Relaxed crystal structures

Ti2FeCo3Sn2 (Pn-3m), relaxed in r2SCAN:
{"group": "Pn-3m", "origin": 1, "cell": {"a": 6.066}, "sites": [["Fe", "2a", 0, 0, 0], ["Co", "6d", 0, 0.5, 0.5], ["Ti", "4b", 0.25, 0.25, 0.25], ["Sn", "4c", 0.75, 0.75, 0.75]]}

Ti2FeCo3Ge2 (Pn-3m), relaxed in r2SCAN:
{"group": "Pn-3m", "origin": 1, "cell": {"a": 5.801}, "sites": [["Fe", "2a", 0, 0, 0], ["Co", "6d", 0, 0.5, 0.5], ["Ti", "4b", 0.25, 0.25, 0.25], ["Ge", "4c", 0.75, 0.75, 0.75]]}

Ti2FeCo3Ga2 (Pn-3m), relaxed in r2SCAN:
{"group": "Pn-3m", "origin": 1, "cell": {"a": 5.812}, "sites": [["Fe", "2a", 0, 0, 0], ["Co", "6d", 0, 0.5, 0.5], ["Ti", "4b", 0.25, 0.25, 0.25], ["Ga", "4c", 0.75, 0.75, 0.75]]}

Ti2FeCo3GaGe (Cmme), relaxed in r2SCAN:
{"group": "Cmme", "cell": {"a": 8.324, "b": 8.314, "c": 5.664}, "sites": [["Ti", "4c", 0, 0, 0], ["Ti", "4f", 0.25, 0.25, 0.5], ["Ga", "4e", 0.25, 0.25, 0], ["Ge", "4d", 0, 0, 0.5], ["Fe", "4g", 0, 0.25, 0.2533], ["Co", "4g", 0, 0.25, 0.7494], ["Co", "8l", 0.25, 0, 0.2515]]}

Ta2FeCo3Al2 (Pn-3m), relaxed in r2SCAN:
{"group": "Pn-3m", "origin": 1, "cell": {"a": 5.921}, "sites": [["Fe", "2a", 0, 0, 0], ["Co", "6d", 0, 0.5, 0.5], ["Ta", "4b", 0.25, 0.25, 0.25], ["Al", "4c", 0.75, 0.75, 0.75]]}

Ti2FeCo3GaGe (R3m), relaxed in r2SCAN:
{"group": "R3m", "cell": {"a": 4.108, "c": 20.128}, "sites": [["Ga", "3a", 0, 0, 0], ["Fe", "3a", 0, 0, 0.1254], ["Ti", "3a", 0, 0, 0.2493], ["Co", "3a", 0, 0, 0.3743], ["Ge", "3a", 0, 0, 0.4984], ["Co", "3a", 0, 0, 0.6234], ["Ti", "3a", 0, 0, 0.7492], ["Co", "3a", 0, 0, 0.8744]]}

Ti3Fe2Co4GaGe2 (P3m1), relaxed in r2SCAN:
{"group": "P3m1", "cell": {"a": 4.107, "c": 10.064}, "sites": [["Ga", "1a", 0, 0, 0], ["Co", "1b", "1/3", "2/3", 0.0867], ["Ti", "1c", "2/3", "1/3", 0.1678], ["Co", "1a", 0, 0, 0.2509], ["Ge", "1b", "1/3", "2/3", 0.3363], ["Fe", "1c", "2/3", "1/3", 0.4171], ["Ti", "1a", 0, 0, 0.5017], ["Co", "1b", "1/3", "2/3", 0.5851], ["Ge", "1c", "2/3", "1/3", 0.6685], ["Fe", "1a", 0, 0, 0.7496], ["Ti", "1b", "1/3", "2/3", 0.8348], ["Co", "1c", "2/3", "1/3", 0.9181]]}

Ti2FeCo3GaGe (P4/nmm), relaxed in r2SCAN:
{"group": "P4/nmm", "origin": 2, "cell": {"a": 4.082, "c": 11.769}, "sites": [["Fe", "2a", 0.75, 0.25, 0], ["Co", "2b", 0.75, 0.25, 0.5], ["Co", "4f", 0.75, 0.25, 0.2494], ["Ge", "2c", 0.25, 0.25, 0.1225], ["Ti", "2c", 0.25, 0.25, 0.3748], ["Ga", "2c", 0.25, 0.25, 0.6255], ["Ti", "2c", 0.25, 0.25, 0.8769]]}

Ti2FeCo3GaGe (P3m1), relaxed in r2SCAN:
{"group": "P3m1", "cell": {"a": 4.02, "c": 7.601}, "sites": [["Ga", "1a", 0, 0, 0], ["Ge", "1a", 0, 0, 0.5037], ["Ti", "1b", "1/3", "2/3", 0.2509], ["Ti", "1c", "2/3", "1/3", 0.7613], ["Fe", "1b", "1/3", "2/3", 0.6012], ["Co", "1b", "1/3", "2/3", 0.9066], ["Co", "1c", "2/3", "1/3", 0.1042], ["Co", "1c", "2/3", "1/3", 0.4092]]}
